Relaxed structures from a DFT study of InMe3 adsorbed on TiN(111), with a full layer of O in the places of the next N, and H on one O in three

They can include metastable forms and reference structures, such as a clean host or a free molecule. Learned potentials proposed many of the starting structures, and made any amorphous part.

A slab (C3H13InN36O24Ti48), relaxed in r2SCAN+rVV10 with the first 48 atoms held:
125
Lattice="10.3475 0 0 -5.1737 8.9612 0 0 0 31" pbc="T T F"
O 1.725 0 5
O 6.898 0 5
O -0.862 1.494 5
O 4.311 1.494 5
O 1.725 2.987 5
O 6.898 2.987 5
O -0.862 4.481 5
O 4.311 4.481 5
O -3.449 5.974 5
O 1.725 5.974 5
O -0.862 7.468 5
O 4.311 7.468 5
Ti 3.449 0 5.95
Ti 8.623 0 5.95
Ti 0.862 1.494 5.95
Ti 6.036 1.494 5.95
Ti -1.725 2.987 5.95
Ti 3.449 2.987 5.95
Ti 0.862 4.481 5.95
Ti 6.036 4.481 5.95
Ti -1.725 5.974 5.95
Ti 3.449 5.974 5.95
Ti -4.311 7.468 5.95
Ti 0.862 7.468 5.95
N 0 0 7.17
N 5.174 0 7.17
N 2.587 1.494 7.17
N 7.761 1.494 7.17
N 0 2.987 7.17
N 5.174 2.987 7.17
N -2.587 4.481 7.17
N 2.587 4.481 7.17
N 0 5.974 7.17
N 5.174 5.974 7.17
N -2.587 7.468 7.17
N 2.587 7.468 7.17
Ti 1.725 0 8.389
Ti 6.898 0 8.389
Ti -0.862 1.494 8.389
Ti 4.311 1.494 8.389
Ti 1.725 2.987 8.389
Ti 6.898 2.987 8.389
Ti -0.862 4.481 8.389
Ti 4.311 4.481 8.389
Ti -3.449 5.974 8.389
Ti 1.725 5.974 8.389
Ti -0.862 7.468 8.389
Ti 4.311 7.468 8.389
N 0.862 1.498 9.616
N 6.035 1.498 9.616
N -1.72 2.987 9.616
N 3.453 2.987 9.616
N 0.859 4.478 9.613
N 6.033 4.477 9.614
N -1.726 5.979 9.616
N 3.447 5.977 9.617
N -4.308 7.467 9.615
N 0.866 7.469 9.616
N -1.727 8.959 9.614
N 3.449 8.957 9.615
Ti 0.004 0 10.841
Ti 5.171 0.002 10.839
Ti 2.586 1.493 10.837
Ti 7.76 1.491 10.837
Ti -2.587 4.48 10.835
Ti 2.586 4.476 10.839
Ti 0 5.974 10.838
Ti 5.172 5.974 10.837
Ti 0.004 2.988 10.859
Ti 5.172 2.988 10.859
Ti -2.586 7.474 10.861
Ti 2.588 7.47 10.855
N -0.861 1.501 12.065
N 4.317 1.501 12.067
N 1.713 2.988 12.069
N 6.886 2.987 12.07
N -0.856 4.471 12.069
N 4.319 4.473 12.066
N -3.445 5.982 12.069
N 1.729 5.983 12.07
N -0.872 7.465 12.066
N 4.299 7.468 12.071
N -3.444 8.951 12.069
N 1.732 8.95 12.072
Ti 3.489 0.055 13.24
Ti 0.892 1.431 13.234
Ti 3.382 2.995 13.236
Ti 8.669 0.07 13.262
Ti 6.077 1.427 13.257
Ti 8.547 2.989 13.255
Ti 6.076 4.548 13.262
Ti 0.901 4.55 13.264
Ti -1.687 5.908 13.255
Ti 3.486 5.901 13.254
Ti 0.779 7.474 13.255
Ti 5.957 7.467 13.257
O 5.169 0.002 14.271
O 2.586 1.492 14.346
O 7.762 1.49 14.268
O 2.583 4.474 14.271
O 7.758 4.478 14.263
O -0.001 5.974 14.267
O 5.169 5.969 14.268
O -5.171 8.959 14.272
O -0.002 2.986 14.358
O 5.174 2.983 14.359
O -2.59 7.464 14.359
O 2.585 7.465 14.384
H 0.03 2.919 15.327
H 5.098 2.982 15.327
H -2.553 7.521 15.328
H 2.582 7.459 15.348
In 2.589 1.497 16.682
H -0.223 1.571 16.675
H 4.055 3.898 16.667
H -1.244 7.987 16.666
H 5.181 2.557 17.087
H 0.382 3.218 17.081
H -2.97 7.689 17.086
C 0.555 2.142 17.19
C 4.16 2.942 17.187
C -2.122 8.376 17.188
H 0.431 1.934 18.256
H 4.036 3.159 18.252
H -1.873 8.371 18.253

A slab (C3H13InN36O24Ti48), relaxed in r2SCAN+rVV10 with the first 48 atoms held:
125
Lattice="10.3475 0 0 -5.1737 8.9612 0 0 0 31" pbc="T T F"
O 1.725 0 5
O 6.898 0 5
O -0.862 1.494 5
O 4.311 1.494 5
O 1.725 2.987 5
O 6.898 2.987 5
O -0.862 4.481 5
O 4.311 4.481 5
O -3.449 5.974 5
O 1.725 5.974 5
O -0.862 7.468 5
O 4.311 7.468 5
Ti 3.449 0 5.95
Ti 8.623 0 5.95
Ti 0.862 1.494 5.95
Ti 6.036 1.494 5.95
Ti -1.725 2.987 5.95
Ti 3.449 2.987 5.95
Ti 0.862 4.481 5.95
Ti 6.036 4.481 5.95
Ti -1.725 5.974 5.95
Ti 3.449 5.974 5.95
Ti -4.311 7.468 5.95
Ti 0.862 7.468 5.95
N 0 0 7.17
N 5.174 0 7.17
N 2.587 1.494 7.17
N 7.761 1.494 7.17
N 0 2.987 7.17
N 5.174 2.987 7.17
N -2.587 4.481 7.17
N 2.587 4.481 7.17
N 0 5.974 7.17
N 5.174 5.974 7.17
N -2.587 7.468 7.17
N 2.587 7.468 7.17
Ti 1.725 0 8.389
Ti 6.898 0 8.389
Ti -0.862 1.494 8.389
Ti 4.311 1.494 8.389
Ti 1.725 2.987 8.389
Ti 6.898 2.987 8.389
Ti -0.862 4.481 8.389
Ti 4.311 4.481 8.389
Ti -3.449 5.974 8.389
Ti 1.725 5.974 8.389
Ti -0.862 7.468 8.389
Ti 4.311 7.468 8.389
N 0.862 1.498 9.616
N 6.035 1.498 9.616
N -1.72 2.987 9.616
N 3.453 2.987 9.616
N 0.86 4.478 9.614
N 6.033 4.477 9.614
N -1.726 5.979 9.616
N 3.447 5.977 9.617
N -4.308 7.467 9.615
N 0.866 7.469 9.616
N -1.727 8.959 9.614
N 3.448 8.957 9.614
Ti 0.003 0.001 10.84
Ti 5.17 0 10.839
Ti 2.586 1.493 10.837
Ti 7.76 1.491 10.837
Ti -2.587 4.48 10.834
Ti 2.587 4.476 10.839
Ti 0 5.975 10.838
Ti 5.172 5.974 10.837
Ti 0.004 2.987 10.859
Ti 5.172 2.988 10.859
Ti -2.586 7.474 10.86
Ti 2.588 7.47 10.856
N -0.862 1.502 12.066
N 4.315 1.501 12.067
N 1.713 2.987 12.068
N 6.887 2.988 12.069
N -0.857 4.471 12.069
N 4.32 4.473 12.067
N -3.445 5.981 12.068
N 1.73 5.983 12.07
N -0.873 7.465 12.067
N 4.298 7.468 12.071
N 1.732 8.949 12.071
N -3.443 8.952 12.068
Ti 3.489 0.055 13.242
Ti 0.891 1.431 13.236
Ti 3.382 2.996 13.238
Ti 8.669 0.07 13.262
Ti 6.076 1.427 13.252
Ti 8.546 2.988 13.257
Ti 0.901 4.549 13.258
Ti 6.075 4.55 13.265
Ti -1.685 5.907 13.257
Ti 3.487 5.901 13.254
Ti 0.779 7.474 13.256
Ti 5.958 7.468 13.251
O 5.169 0.003 14.271
O 2.586 1.492 14.348
O 7.758 1.49 14.267
O 2.583 4.474 14.271
O 7.758 4.478 14.265
O 0.001 5.971 14.267
O 5.171 5.972 14.268
O -5.17 8.959 14.271
O -0.003 2.984 14.357
O 5.173 2.986 14.358
O -2.588 7.464 14.358
O 2.585 7.465 14.384
H 5.135 2.925 15.327
H 0.062 2.979 15.327
H -2.622 7.519 15.327
H 2.582 7.46 15.347
In 2.585 1.494 16.685
H 5.397 1.606 16.702
H 1.08 3.871 16.696
H -3.895 7.963 16.696
H -0.028 2.5 17.067
H 4.765 3.253 17.068
H -2.152 7.689 17.065
C 4.606 2.176 17.196
C 0.984 2.902 17.193
C -3.007 8.364 17.193
H 4.723 1.991 18.267
H 1.085 3.099 18.264
H -3.227 8.351 18.264

A slab (C3H13InN36O24Ti48), relaxed in r2SCAN+rVV10 with the first 48 atoms held:
125
Lattice="10.3475 0 0 -5.1737 8.9612 0 0 0 31" pbc="T T F"
O 1.725 0 5
O 6.898 0 5
O -0.862 1.494 5
O 4.311 1.494 5
O 1.725 2.987 5
O 6.898 2.987 5
O -0.862 4.481 5
O 4.311 4.481 5
O -3.449 5.974 5
O 1.725 5.974 5
O -0.862 7.468 5
O 4.311 7.468 5
Ti 3.449 0 5.95
Ti 8.623 0 5.95
Ti 0.862 1.494 5.95
Ti 6.036 1.494 5.95
Ti -1.725 2.987 5.95
Ti 3.449 2.987 5.95
Ti 0.862 4.481 5.95
Ti 6.036 4.481 5.95
Ti -1.725 5.974 5.95
Ti 3.449 5.974 5.95
Ti -4.311 7.468 5.95
Ti 0.862 7.468 5.95
N 0 0 7.17
N 5.174 0 7.17
N 2.587 1.494 7.17
N 7.761 1.494 7.17
N 0 2.987 7.17
N 5.174 2.987 7.17
N -2.587 4.481 7.17
N 2.587 4.481 7.17
N 0 5.974 7.17
N 5.174 5.974 7.17
N -2.587 7.468 7.17
N 2.587 7.468 7.17
Ti 1.725 0 8.389
Ti 6.898 0 8.389
Ti -0.862 1.494 8.389
Ti 4.311 1.494 8.389
Ti 1.725 2.987 8.389
Ti 6.898 2.987 8.389
Ti -0.862 4.481 8.389
Ti 4.311 4.481 8.389
Ti -3.449 5.974 8.389
Ti 1.725 5.974 8.389
Ti -0.862 7.468 8.389
Ti 4.311 7.468 8.389
N 0.861 1.498 9.616
N 6.033 1.497 9.617
N -1.721 2.986 9.615
N 3.453 2.989 9.616
N 0.86 4.478 9.613
N 6.035 4.476 9.615
N -1.725 5.978 9.616
N 3.449 5.978 9.615
N -4.307 7.468 9.616
N 0.866 7.468 9.616
N -1.728 8.959 9.613
N 3.446 8.957 9.614
Ti 2.587 1.493 10.838
Ti 7.759 1.494 10.837
Ti -2.582 4.48 10.841
Ti 2.585 4.482 10.839
Ti -0.001 5.973 10.836
Ti 5.173 5.972 10.837
Ti -5.174 8.96 10.834
Ti -0.002 8.957 10.839
Ti 0 2.993 10.86
Ti 5.175 2.989 10.856
Ti -2.583 7.468 10.859
Ti 2.586 7.468 10.858
N -0.859 1.501 12.069
N 4.316 1.502 12.07
N 1.715 2.984 12.066
N 6.885 2.987 12.071
N -0.857 4.469 12.069
N 4.319 4.469 12.072
N -3.448 5.982 12.065
N 1.73 5.981 12.066
N -0.875 7.469 12.068
N 4.299 7.467 12.07
N -3.443 8.951 12.07
N 1.732 8.954 12.065
Ti 0.902 4.536 13.239
Ti -1.695 5.912 13.234
Ti 0.795 7.476 13.234
Ti 3.488 0.07 13.263
Ti 8.662 0.067 13.263
Ti 0.9 1.427 13.255
Ti 6.073 1.421 13.253
Ti 3.366 2.994 13.255
Ti 8.543 2.986 13.257
Ti 6.082 4.55 13.262
Ti 3.49 5.907 13.257
Ti 5.96 7.469 13.256
O 2.586 1.494 14.268
O 7.755 1.488 14.269
O -2.584 4.479 14.272
O 2.582 4.482 14.271
O 0 5.973 14.346
O 5.175 5.969 14.268
O -0.003 8.954 14.271
O 5.172 8.958 14.264
O -0.004 2.983 14.359
O 5.172 2.984 14.385
O -2.588 7.466 14.359
O 2.586 7.463 14.358
H 0.031 3.042 15.328
H 5.168 2.977 15.348
H -2.553 7.402 15.328
H 2.509 7.457 15.327
H 1.334 3.503 16.664
In 0.013 5.989 16.684
H -2.802 6.089 16.701
H 1.506 8.382 16.675
H -0.395 3.225 17.094
H 2.615 7.027 17.097
H -2.172 7.734 17.084
C 0.462 3.902 17.191
C -2.012 6.656 17.202
C 1.597 7.423 17.192
H 0.717 3.896 18.254
H -2.129 6.46 18.272
H 1.469 7.639 18.257

A slab (C3H13InN36O24Ti48), relaxed in r2SCAN+rVV10 with the first 48 atoms held:
125
Lattice="10.3475 0 0 -5.1737 8.9612 0 0 0 31" pbc="T T F"
O 1.725 0 5
O 6.898 0 5
O -0.862 1.494 5
O 4.311 1.494 5
O 1.725 2.987 5
O 6.898 2.987 5
O -0.862 4.481 5
O 4.311 4.481 5
O -3.449 5.974 5
O 1.725 5.974 5
O -0.862 7.468 5
O 4.311 7.468 5
Ti 3.449 0 5.95
Ti 8.623 0 5.95
Ti 0.862 1.494 5.95
Ti 6.036 1.494 5.95
Ti -1.725 2.987 5.95
Ti 3.449 2.987 5.95
Ti 0.862 4.481 5.95
Ti 6.036 4.481 5.95
Ti -1.725 5.974 5.95
Ti 3.449 5.974 5.95
Ti -4.311 7.468 5.95
Ti 0.862 7.468 5.95
N 0 0 7.17
N 5.174 0 7.17
N 2.587 1.494 7.17
N 7.761 1.494 7.17
N 0 2.987 7.17
N 5.174 2.987 7.17
N -2.587 4.481 7.17
N 2.587 4.481 7.17
N 0 5.974 7.17
N 5.174 5.974 7.17
N -2.587 7.468 7.17
N 2.587 7.468 7.17
Ti 1.725 0 8.389
Ti 6.898 0 8.389
Ti -0.862 1.494 8.389
Ti 4.311 1.494 8.389
Ti 1.725 2.987 8.389
Ti 6.898 2.987 8.389
Ti -0.862 4.481 8.389
Ti 4.311 4.481 8.389
Ti -3.449 5.974 8.389
Ti 1.725 5.974 8.389
Ti -0.862 7.468 8.389
Ti 4.311 7.468 8.389
N 0.86 1.497 9.615
N 6.034 1.498 9.616
N -1.72 2.988 9.616
N 3.453 2.988 9.616
N 0.861 4.478 9.613
N 6.035 4.477 9.613
N -1.725 5.979 9.616
N 3.447 5.977 9.616
N -4.308 7.467 9.617
N 0.866 7.47 9.616
N -1.728 8.959 9.614
N 3.447 8.957 9.614
Ti 2.584 1.497 10.84
Ti 7.76 1.493 10.835
Ti -2.587 4.481 10.838
Ti 2.587 4.48 10.836
Ti 0.002 5.973 10.839
Ti 5.17 5.971 10.839
Ti -5.173 8.96 10.837
Ti -0.002 8.959 10.838
Ti 0.005 2.991 10.86
Ti 5.172 2.991 10.859
Ti -2.586 7.47 10.855
Ti 2.588 7.467 10.859
N -0.857 1.501 12.069
N 4.317 1.498 12.065
N 1.712 2.986 12.069
N 6.886 2.988 12.07
N -0.86 4.471 12.066
N 4.319 4.471 12.069
N -3.444 5.982 12.07
N 1.728 5.983 12.067
N -0.875 7.469 12.071
N 4.301 7.471 12.066
N -3.443 8.95 12.071
N 1.73 8.951 12.07
Ti 3.381 2.982 13.234
Ti 0.891 4.542 13.239
Ti 3.489 5.92 13.235
Ti 3.487 0.075 13.261
Ti 8.661 0.068 13.263
Ti 0.901 1.425 13.257
Ti 6.076 1.429 13.255
Ti 8.547 2.987 13.255
Ti 6.077 4.55 13.265
Ti -1.678 5.906 13.254
Ti 0.783 7.47 13.258
Ti 5.954 7.463 13.253
O 5.169 0 14.267
O 2.583 1.495 14.271
O 7.759 1.49 14.264
O -2.586 4.479 14.267
O 2.586 4.479 14.345
O 0.004 5.971 14.27
O 5.17 5.967 14.271
O 5.171 8.955 14.268
O -0.001 2.982 14.36
O 5.173 2.986 14.36
O -2.589 7.465 14.384
O 2.584 7.466 14.36
H 0.028 3.048 15.329
H 5.094 2.976 15.328
H 2.625 7.399 15.329
H -2.592 7.459 15.347
H 3.991 2.042 16.631
H -0.224 4.475 16.627
H 3.987 6.914 16.63
In 2.586 4.476 16.682
H 0.327 2.829 17.107
H 5.142 3.342 17.11
H 2.284 7.256 17.107
C 4.11 2.98 17.18
C 0.528 3.904 17.178
C 3.116 6.545 17.178
H 3.959 2.738 18.235
H 0.391 4.155 18.233
H 3.4 6.538 18.234

A slab (C3H13InN36O24Ti48), relaxed in rev-vdW-DF2 with the first 48 atoms held:
125
Lattice="10.362 0 0 -5.181 8.9737 0 0 0 31.0434" pbc="T T F"
O 1.727 0 5.007
O 6.908 0 5.007
O -0.863 1.496 5.007
O 4.317 1.496 5.007
O 1.727 2.991 5.007
O 6.908 2.991 5.007
O -0.863 4.487 5.007
O 4.317 4.487 5.007
O -3.454 5.982 5.007
O 1.727 5.982 5.007
O -0.863 7.479 5.007
O 4.317 7.479 5.007
Ti 3.454 0 5.958
Ti 8.635 0 5.958
Ti 0.863 1.496 5.958
Ti 6.045 1.496 5.958
Ti -1.727 2.991 5.958
Ti 3.454 2.991 5.958
Ti 0.863 4.487 5.958
Ti 6.045 4.487 5.958
Ti -1.727 5.982 5.958
Ti 3.454 5.982 5.958
Ti -4.317 7.479 5.958
Ti 0.863 7.479 5.958
N 0 0 7.18
N 5.181 0 7.18
N 2.591 1.496 7.18
N 7.772 1.496 7.18
N 0 2.991 7.18
N 5.181 2.991 7.18
N -2.591 4.487 7.18
N 2.591 4.487 7.18
N 0 5.982 7.18
N 5.181 5.982 7.18
N -2.591 7.479 7.18
N 2.591 7.479 7.18
Ti 1.727 0 8.401
Ti 6.908 0 8.401
Ti -0.863 1.496 8.401
Ti 4.317 1.496 8.401
Ti 1.727 2.991 8.401
Ti 6.908 2.991 8.401
Ti -0.863 4.487 8.401
Ti 4.317 4.487 8.401
Ti -3.454 5.982 8.401
Ti 1.727 5.982 8.401
Ti -0.863 7.479 8.401
Ti 4.317 7.479 8.401
N 0.861 1.499 9.628
N 6.042 1.5 9.629
N -1.722 2.993 9.629
N 3.458 2.993 9.629
N 0.863 4.484 9.627
N 6.044 4.483 9.627
N -1.727 5.987 9.63
N 3.452 5.986 9.629
N -4.314 7.478 9.63
N 0.867 7.48 9.629
N -1.73 8.972 9.628
N 3.452 8.97 9.627
Ti 7.771 1.496 10.85
Ti 0.001 0 10.852
Ti 2.588 1.499 10.855
Ti 0.004 2.995 10.875
Ti 5.18 2.995 10.873
Ti -2.591 4.488 10.853
Ti 2.591 4.487 10.852
Ti 0.003 5.982 10.854
Ti 5.178 5.98 10.854
Ti -2.589 7.481 10.87
Ti 2.592 7.478 10.873
Ti -0.001 8.972 10.852
N -0.858 1.504 12.083
N 4.323 1.501 12.08
N 1.715 2.99 12.083
N 6.896 2.992 12.084
N -0.86 4.477 12.08
N 4.325 4.477 12.083
N -3.449 5.991 12.084
N 1.731 5.992 12.082
N -0.876 7.479 12.086
N 4.307 7.481 12.08
N -3.448 8.963 12.086
N 1.733 8.963 12.084
Ti 3.492 0.075 13.278
Ti 8.673 0.068 13.278
Ti 0.902 1.428 13.274
Ti 6.084 1.432 13.271
Ti 3.385 2.988 13.252
Ti 8.56 2.991 13.271
Ti 0.894 4.548 13.258
Ti 6.085 4.556 13.28
Ti -1.681 5.915 13.271
Ti 3.492 5.927 13.253
Ti 0.786 7.48 13.274
Ti 5.963 7.474 13.27
O 5.177 0 14.293
O 2.588 1.497 14.297
O 7.77 1.493 14.29
O -2.59 4.486 14.293
O 0.003 5.98 14.296
O 5.177 5.977 14.297
O 5.179 8.968 14.294
O -0.002 2.988 14.386
O 5.181 2.989 14.385
O 2.589 4.486 14.371
O -2.592 7.476 14.41
O 2.588 7.477 14.386
H 0.023 3.05 15.365
H 5.109 2.977 15.364
H 2.629 7.417 15.364
H -2.595 7.471 15.384
H 3.993 2.046 16.698
H -0.227 4.492 16.692
H 4.005 6.926 16.696
In 2.589 4.488 16.771
H 0.323 2.817 17.138
H 5.17 3.361 17.138
H 2.277 7.286 17.134
C 4.135 2.99 17.244
C 0.518 3.899 17.242
C 3.116 6.577 17.242
H 4.016 2.757 18.314
H 0.373 4.121 18.311
H 3.377 6.591 18.312

A slab (C3H13InN36O24Ti48), relaxed in vdW-DF2 with the first 48 atoms held:
125
Lattice="10.6041 0 0 -5.3021 9.1834 0 0 0 31.7688" pbc="T T F"
O 1.768 0 5.124
O 7.069 0 5.124
O -0.883 1.531 5.124
O 4.418 1.531 5.124
O 1.768 3.061 5.124
O 7.069 3.061 5.124
O -0.883 4.592 5.124
O 4.418 4.592 5.124
O -3.535 6.122 5.124
O 1.768 6.122 5.124
O -0.883 7.653 5.124
O 4.418 7.653 5.124
Ti 3.534 0 6.098
Ti 8.837 0 6.098
Ti 0.883 1.531 6.098
Ti 6.186 1.531 6.098
Ti -1.768 3.061 6.098
Ti 3.534 3.061 6.098
Ti 0.883 4.592 6.098
Ti 6.186 4.592 6.098
Ti -1.768 6.122 6.098
Ti 3.534 6.122 6.098
Ti -4.418 7.653 6.098
Ti 0.883 7.653 6.098
N 0 0 7.348
N 5.302 0 7.348
N 2.651 1.531 7.348
N 7.953 1.531 7.348
N 0 3.061 7.348
N 5.302 3.061 7.348
N -2.651 4.592 7.348
N 2.651 4.592 7.348
N 0 6.122 7.348
N 5.302 6.122 7.348
N -2.651 7.653 7.348
N 2.651 7.653 7.348
Ti 1.768 0 8.597
Ti 7.069 0 8.597
Ti -0.883 1.531 8.597
Ti 4.418 1.531 8.597
Ti 1.768 3.061 8.597
Ti 7.069 3.061 8.597
Ti -0.883 4.592 8.597
Ti 4.418 4.592 8.597
Ti -3.535 6.122 8.597
Ti 1.768 6.122 8.597
Ti -0.883 7.653 8.597
Ti 4.418 7.653 8.597
N 0.881 1.535 9.852
N 6.183 1.536 9.852
N -1.761 3.063 9.852
N 3.539 3.063 9.853
N 0.883 4.588 9.851
N 6.184 4.587 9.85
N -1.768 6.128 9.853
N 3.533 6.126 9.853
N -4.414 7.652 9.853
N 0.888 7.655 9.852
N -1.771 9.181 9.852
N 3.532 9.178 9.85
Ti 0.002 0 11.095
Ti 2.648 1.535 11.101
Ti 7.952 1.53 11.091
Ti 0.005 3.066 11.135
Ti 5.301 3.066 11.134
Ti -2.652 4.592 11.096
Ti 2.651 4.591 11.099
Ti 0.003 6.122 11.101
Ti 5.298 6.118 11.1
Ti -2.649 7.656 11.129
Ti 2.653 7.652 11.134
Ti -0.001 9.181 11.095
N -0.879 1.537 12.362
N 4.423 1.535 12.362
N 1.757 3.062 12.368
N 7.059 3.062 12.363
N -0.88 4.584 12.363
N 4.423 4.583 12.368
N -3.53 6.129 12.366
N 1.772 6.129 12.366
N -0.895 7.654 12.367
N 4.41 7.654 12.363
N -3.53 9.174 12.367
N 1.772 9.174 12.363
Ti 3.58 0.087 13.59
Ti 8.882 0.081 13.586
Ti 0.93 1.451 13.586
Ti 6.234 1.456 13.579
Ti 3.452 3.063 13.57
Ti 8.748 3.061 13.578
Ti 0.926 4.665 13.576
Ti 6.234 4.674 13.594
Ti -1.714 6.043 13.583
Ti 3.577 6.052 13.571
Ti 0.791 7.656 13.587
Ti 6.091 7.651 13.582
O 5.3 0.002 14.602
O 2.647 1.53 14.606
O 7.952 1.528 14.598
O -2.65 4.59 14.602
O 0.003 6.123 14.606
O 5.302 6.117 14.606
O 5.298 9.179 14.603
O -0.007 3.054 14.702
O 5.309 3.057 14.702
O 2.649 4.591 14.682
O -2.652 7.651 14.723
O 2.648 7.659 14.703
H 5.282 3.027 15.675
H -0.02 3.084 15.676
H -2.656 7.646 15.694
H 2.681 7.648 15.676
H 3.9 2.058 17.014
H -0.173 4.768 17.015
H 4.213 6.941 17.019
In 2.646 4.589 17.264
H 0.231 3.098 17.555
H 5.145 3.242 17.555
H 2.563 7.427 17.553
C 4.103 2.92 17.652
C 0.473 4.162 17.652
C 3.362 6.685 17.653
H 3.965 2.61 18.69
H 0.273 4.436 18.691
H 3.695 6.721 18.693
